Relaxed surfaces of SrCsRu3RhAs4 (Pmm2)

Miller indices refer to the conventional cell with roughly a = 4.1 Å, b = 4.1 Å, c = 13.2 Å. A slab's termination, or an adsorbate's site, needn't be the most stable one. Unless it was free, the lattice is the bulk crystal's, which may come from another functional.

A (001) slab (8 As, 2 Cs, 2 Rh, 6 Ru and 2 Sr atoms), relaxed in r2SCAN with the first 6 atoms held:
20
Lattice="5.7966 0 0 0.0016 5.7966 0 0 0 29.6314" pbc="T T F"
As 2.898 0 13.088
As 0.001 2.898 13.088
Sr 0 0 14.73
Sr 2.899 2.898 14.73
As 2.898 0 16.49
As 0.001 2.898 16.49
Cs 0.001 2.898 8.497
As 0 0 10.542
As 2.899 2.898 10.542
Ru 1.453 1.446 11.836
Ru 4.344 1.446 11.836
Ru 1.454 4.351 11.836
Ru 4.345 4.351 11.836
Rh 1.449 1.45 17.753
Ru 4.349 1.45 17.761
Ru 1.449 4.346 17.761
Rh 4.349 4.347 17.753
As 0 0 19.075
As 2.899 2.898 19.075
Cs 2.898 0 21.113

A (101) slab (12 As, 3 Cs, 3 Rh, 9 Ru and 3 Sr atoms), relaxed in r2SCAN with the first 10 atoms held:
30
Lattice="4.0983 0 0 0 13.871 0 0 0 27.1237" pbc="T T F"
As 2.049 13.733 12.106
As 0 7.448 12.307
Rh 0 1.074 12.481
Ru 2.049 8.68 12.689
Sr 0 11.446 13.544
Cs 2.049 4.593 13.57
Ru 2.049 0.473 14.441
Ru 0 8.075 14.647
As 0 1.72 14.827
As 2.049 9.272 15.017
As 2.049 0.999 8.223
As 0 8.993 8.352
Rh 0 2.07 8.703
Ru 2.049 10.022 8.854
Cs 2.049 5.884 9.37
Sr 0 12.732 9.483
Ru 2.049 1.661 10.553
Ru 0 9.312 10.724
As 0 2.956 10.913
As 2.049 10.518 11.164
As 2.049 12.446 15.874
As 0 6.241 16.249
Rh 0 13.661 16.344
Ru 2.049 7.501 16.638
Sr 0 10.157 17.622
Cs 2.049 3.185 17.79
Ru 2.049 12.922 18.166
Ru 0 6.954 18.522
As 0 0.019 18.794
As 2.049 8.033 18.972

A (011) slab (12 As, 3 Cs, 3 Rh, 9 Ru and 3 Sr atoms), relaxed in r2SCAN with the first 10 atoms held:
30
Lattice="4.0994 0 0 0 13.8706 0 0 0 27.121" pbc="T T F"
As 2.05 0.137 12.105
As 0 6.422 12.306
Ru 0 12.791 12.482
Ru 2.05 5.189 12.688
Sr 0 2.424 13.543
Cs 2.05 9.277 13.568
Rh 2.05 13.401 14.438
Ru 0 5.796 14.645
As 0 12.149 14.825
As 2.05 4.597 15.016
As 2.05 12.784 8.18
As 0 4.826 8.357
Ru 0 11.717 8.712
Ru 2.05 3.804 8.871
Cs 2.05 7.945 9.35
Sr 0 1.08 9.473
Rh 2.05 12.191 10.553
Ru 0 4.541 10.734
As 0 10.914 10.947
As 2.05 3.335 11.183
As 2.05 1.457 15.833
Ru 0 0.231 16.307
As 0 7.613 16.273
Ru 2.05 6.345 16.649
Sr 0 3.64 17.64
Cs 2.05 10.688 17.783
Rh 2.05 0.956 18.119
Ru 0 6.86 18.536
As 0 13.848 18.715
As 2.05 5.771 18.973

A (112) slab (16 As, 4 Cs, 4 Rh, 12 Ru and 4 Sr atoms), relaxed in r2SCAN with the first 18 atoms held:
40
Lattice="5.7966 0 0 0.0016 14.4637 0 0 0 26.2406" pbc="T T F"
As 2.898 10.635 11.104
Rh 1.448 1.03 11.648
Ru 4.346 1.035 11.65
Cs 5.796 4.986 11.796
Sr 5.797 12.139 11.762
Ru 1.449 8.905 11.929
Ru 4.347 8.907 11.93
As 2.898 13.751 12.467
As 2.898 7.143 12.74
As 5.795 1.65 13.501
As 5.796 9.473 13.759
Ru 1.449 14.337 14.305
Rh 4.347 14.332 14.303
Sr 2.898 10.977 14.417
Cs 2.897 3.824 14.452
Ru 1.448 7.745 14.585
Ru 4.346 7.743 14.584
As 5.796 12.589 15.122
As 0.084 3.607 8.221
As 0.006 11.598 8.386
Cs 2.941 6.13 8.546
Sr 2.906 13.298 8.966
Ru 1.544 2.064 9.113
Rh 4.285 2.091 9.068
Ru 1.537 10.062 9.281
Ru 4.268 10.067 9.283
As 5.789 0.36 9.8
As 0.002 8.344 10.05
As 2.919 2.866 10.876
As 5.796 5.912 15.268
As 2.873 0.421 16.199
As 2.902 8.324 16.432
Rh 1.458 13.05 16.882
Ru 4.338 13.106 16.858
Ru 1.286 6.655 17.172
Ru 4.518 6.657 17.175
Sr 0.025 9.847 17.192
Cs 0.004 2.642 17.699
As 2.97 11.451 17.749
As 2.902 5.194 18.061

A (113) slab (20 As, 5 Cs, 5 Rh, 15 Ru and 5 Sr atoms), relaxed in r2SCAN with the first 18 atoms held:
50
Lattice="5.7966 0 0 -2.896 15.8493 0 0 0 28.2029" pbc="T T F"
As -0.002 4.398 11.905
Rh -1.45 12.814 12.227
Ru 1.449 12.819 12.23
As -0.001 10.959 12.743
Cs -0.002 0.84 13.036
As 2.897 6.525 13.3
Ru 1.447 4.681 13.824
Ru 4.346 4.683 13.825
Sr -0.002 7.897 14.201
As 2.898 13.115 14.158
As 2.896 2.808 14.328
Ru -1.45 11.229 14.653
Rh 1.448 11.224 14.651
As 2.897 9.369 15.166
Cs -0.001 15.099 15.46
As -0.002 4.935 15.724
Ru 1.446 3.093 16.248
Ru 4.345 3.091 16.247
Cs 0.009 4.604 7.998
As 2.907 9.717 8.463
Ru -1.331 8.093 9.171
Ru 1.344 8.098 9.171
Sr 0.007 11.296 9.244
As 0.084 0.214 9.296
As 2.901 6.205 9.434
Ru -1.381 14.361 9.938
Rh 1.415 14.395 9.903
As 2.892 12.546 10.285
Cs 2.926 2.396 10.524
As 0.005 8.181 11.138
Ru 1.454 6.28 11.376
Ru 4.345 6.284 11.378
Sr 2.899 9.536 11.778
As 0.021 14.763 11.803
As -0.002 1.166 16.62
Sr 2.9 6.294 16.59
As -0.011 11.493 16.591
Rh -1.471 9.614 17.075
Ru 1.435 9.608 17.07
As -0.011 7.69 17.315
As 2.903 3.314 18.162
Ru 1.285 1.555 18.621
Ru 4.518 1.556 18.626
Cs 2.902 13.386 18.559
As 2.865 9.619 19.014
Sr 0.025 4.584 19.173
Rh 1.431 7.667 19.179
Ru 4.362 7.735 19.194
As 0.006 15.827 19.284
As 2.964 5.968 19.819

A (012) slab (12 As, 3 Cs, 3 Rh, 9 Ru and 3 Sr atoms), relaxed in r2SCAN with the first 12 atoms held:
30
Lattice="4.0994 0 0 0 15.5815 0 0 0 26.4317" pbc="T T F"
As 2.05 6.787 11.271
As 0 10.029 11.675
Rh 2.05 1.738 11.985
Cs 2.05 13.109 12.18
Ru 2.05 8.931 12.355
As 0 0.623 12.674
As 2.05 3.895 13.06
Ru 0 2.812 13.73
Sr 0 6.47 13.877
Ru 0 10.01 14.096
As 2.05 8.943 14.756
As 0 12.185 15.161
As 0 7.59 8.18
Cs 2.05 10.78 8.597
Rh 2.05 15.138 8.705
Ru 2.05 6.712 8.918
As 0 14.118 9.196
As 2.05 1.786 9.543
Ru 0 0.67 10.291
Sr 0 4.243 10.28
Ru 0 7.848 10.568
Rh 2.05 4.039 15.415
Ru 2.05 11.076 15.864
Cs 2.05 15.411 15.916
As 0 2.965 16.137
Ru 0 5.256 16.865
As 2.05 6.283 16.862
Sr 0 8.838 17.293
Ru 0 12.059 17.545
As 2.05 11.107 18.266

A (214) slab (28 As, 7 Cs, 7 Rh, 21 Ru and 7 Sr atoms), relaxed in r2SCAN with the first 24 atoms held:
70
Lattice="9.1646 0 0 3.6674 15.1449 0 0 0 27.3139" pbc="T T F"
Cs 2.752 10.606 11.745
Ru 1.835 6.53 11.905
As 9.167 8.102 12.083
Rh 2.751 0.015 12.367
Sr 3.667 3.552 12.505
As 6.417 5.432 12.512
As 0.918 1.569 12.555
Ru 4.584 6.972 12.708
As 11 14.013 13.002
Ru 5.5 0.454 13.172
Cs 8.251 11.493 13.349
Ru 7.334 7.417 13.509
As 5.501 8.989 13.687
Rh 8.25 0.903 13.971
Sr 9.167 4.44 14.109
As 2.752 6.32 14.116
As 6.417 2.456 14.159
Ru 10.083 7.86 14.312
As 7.335 14.9 14.606
Ru 1.835 1.342 14.776
Cs 4.585 12.381 14.953
Ru 3.668 8.305 15.113
As 11 9.877 15.291
Rh 4.584 1.79 15.575
Cs 10.357 8.519 8.204
As 3.628 11.621 8.23
Ru 11.043 13.054 8.507
As 7.467 6.085 8.872
Ru 9.425 4.678 8.982
As 4.501 3.689 9.191
Sr 1.941 1.582 9.251
Rh 4.622 13.457 9.318
As 11.97 15.07 9.322
Ru 2.652 5.023 9.639
As 9.098 12.404 9.691
Cs 6.407 9.645 9.876
Ru 7.234 13.862 10.051
Ru 5.536 5.549 10.231
As 3.672 7.102 10.449
Sr 7.282 2.65 10.687
Rh 10.106 14.341 10.778
As 4.578 0.694 10.937
Ru 8.255 6.061 11.099
As 10.057 4.436 11.2
As 5.49 13.077 11.477
Ru 3.663 14.743 11.585
As 2.774 3.415 15.529
Sr 5.506 5.305 15.701
As 8.246 7.191 15.695
Ru 6.407 8.718 15.898
As 9.175 0.792 16.25
Ru 7.346 2.358 16.377
Ru 9.154 9.165 16.728
As 7.359 10.827 16.686
Cs 10.157 13.35 16.845
Rh 1.007 2.883 17.015
Sr 1.818 6.264 17.319
As 4.557 8.062 17.331
As 8.332 4.325 17.411
Ru 2.688 9.588 17.586
Ru 3.59 3.301 17.729
As 5.463 1.766 17.827
Ru 5.65 10.019 18.248
Rh 6.27 3.931 18.457
Cs 6.186 14.446 18.505
As 3.81 11.387 18.575
As 4.364 5.217 18.862
Sr 7.18 7.186 18.877
As 9.957 8.835 18.944
Ru 7.987 10.287 18.898

A (124) slab (28 As, 7 Cs, 7 Rh, 21 Ru and 7 Sr atoms), relaxed in r2SCAN with the first 24 atoms held:
70
Lattice="9.166 0 0 -3.6648 15.1444 0 0 0 27.3117" pbc="T T F"
Cs -0.917 4.54 11.744
Ru -1.833 8.617 11.905
As 5.499 7.044 12.082
Ru -0.916 15.135 12.369
As 2.75 9.713 12.512
Sr 0 11.593 12.504
As -2.75 13.577 12.555
Ru 0.916 8.172 12.706
As 7.332 1.133 13.001
Rh 1.833 14.687 13.169
Cs 4.582 3.653 13.348
Ru 3.666 7.73 13.509
As 1.832 6.156 13.686
Ru 4.583 14.247 13.973
As -0.917 8.826 14.116
Sr 5.499 10.706 14.108
As 2.75 12.689 14.158
Ru 6.415 7.285 14.31
As 3.665 0.246 14.605
Rh -1.833 13.799 14.772
Cs 0.915 2.765 14.952
Ru -0.001 6.843 15.113
As 7.332 5.269 15.29
Ru 0.916 13.36 15.577
Cs 6.726 6.621 8.194
As 0.148 3.511 8.262
Rh 7.444 2.178 8.555
As 3.803 9.046 8.87
Ru 5.764 10.454 8.982
As 0.842 11.442 9.178
As 8.289 0.088 9.318
Sr -1.724 13.529 9.266
Ru 0.975 1.666 9.364
Ru -1.011 10.117 9.635
As 5.475 2.727 9.745
Cs 2.786 5.511 9.918
Rh 3.568 1.312 10.03
Ru 1.872 9.584 10.228
As 0.005 8.036 10.451
Sr 3.607 12.488 10.671
Ru 6.442 0.816 10.779
As 0.908 14.459 10.927
Ru 4.59 9.084 11.097
As 6.394 10.708 11.199
As 1.831 2.078 11.513
Rh -0.013 0.4 11.586
As -0.878 11.728 15.542
As 4.584 7.969 15.702
Sr 1.854 9.856 15.736
Ru 2.747 6.425 15.893
As 5.496 14.369 16.225
Rh 3.682 12.784 16.366
As 3.703 4.317 16.676
Ru 5.49 5.985 16.724
Cs 6.486 1.795 16.844
Ru -2.668 12.289 16.977
As 0.902 7.08 17.329
Sr -1.805 8.892 17.353
Ru -0.972 5.553 17.58
As 4.72 10.851 17.563
Rh -0.071 11.8 17.754
As 1.768 13.392 17.81
Ru 1.986 5.111 18.233
Cs 2.51 0.661 18.522
Ru 2.64 11.31 18.522
As 0.144 3.744 18.556
Ru 4.321 4.859 18.894
As 6.301 6.302 18.939
Sr 3.535 7.95 18.869
As 0.831 9.936 18.949
